Relaxed crystal structures

Li5Pt (P6/mmm), relaxed in r2SCAN:
{"group": "P6/mmm", "cell": {"a": 4.389, "c": 5.4}, "sites": [["Pt", "1a", 0, 0, 0], ["Li", "1b", 0, 0, 0.5], ["Li", "4h", "1/3", "2/3", 0.22]]}

Li3RhHg4 (Im-3m), relaxed in r2SCAN:
{"group": "Im-3m", "cell": {"a": 6.475}, "sites": [["Hg", "8c", 0.25, 0.25, 0.25], ["Li", "6b", 0, 0.5, 0.5], ["Rh", "2a", 0, 0, 0]]}

Li4PdCd3 (I4/mmm), relaxed in r2SCAN:
{"group": "I4/mmm", "cell": {"a": 4.494, "c": 12.937}, "sites": [["Pd", "2a", 0, 0, 0], ["Cd", "2b", 0, 0, 0.5], ["Cd", "4e", 0, 0, 0.2423], ["Li", "8g", 0, 0.5, 0.117]]}

Li4PdHg2Cd (I4/mmm), relaxed in r2SCAN:
{"group": "I4/mmm", "cell": {"a": 4.569, "c": 12.493}, "sites": [["Pd", "2a", 0, 0, 0], ["Cd", "2b", 0, 0, 0.5], ["Hg", "4e", 0, 0, 0.2414], ["Li", "8g", 0, 0.5, 0.1198]]}

Li4MgPdHg2 (I4/mmm), relaxed in r2SCAN:
{"group": "I4/mmm", "cell": {"a": 4.561, "c": 12.566}, "sites": [["Pd", "2a", 0, 0, 0], ["Mg", "2b", 0, 0, 0.5], ["Hg", "4e", 0, 0, 0.2442], ["Li", "8g", 0, 0.5, 0.125]]}

Li4PdHg2Cd (R3m), relaxed in r2SCAN:
{"group": "R3m", "cell": {"a": 4.589, "c": 22.683}, "sites": [["Pd", "3a", 0, 0, 0], ["Li", "3a", 0, 0, 0.1193], ["Li", "3a", 0, 0, 0.2455], ["Cd", "3a", 0, 0, 0.3669], ["Hg", "3a", 0, 0, 0.4944], ["Li", "3a", 0, 0, 0.6253], ["Li", "3a", 0, 0, 0.7483], ["Hg", "3a", 0, 0, 0.8788]]}

Li4PdHg2Cd (R-3m), relaxed in r2SCAN:
{"group": "R-3m", "cell": {"a": 4.491, "c": 22.208}, "sites": [["Pd", "3a", 0, 0, 0], ["Cd", "3b", 0, 0, 0.5], ["Hg", "6c", 0, 0, 0.2527], ["Li", "6c", 0, 0, 0.1199], ["Li", "6c", 0, 0, 0.3714]]}
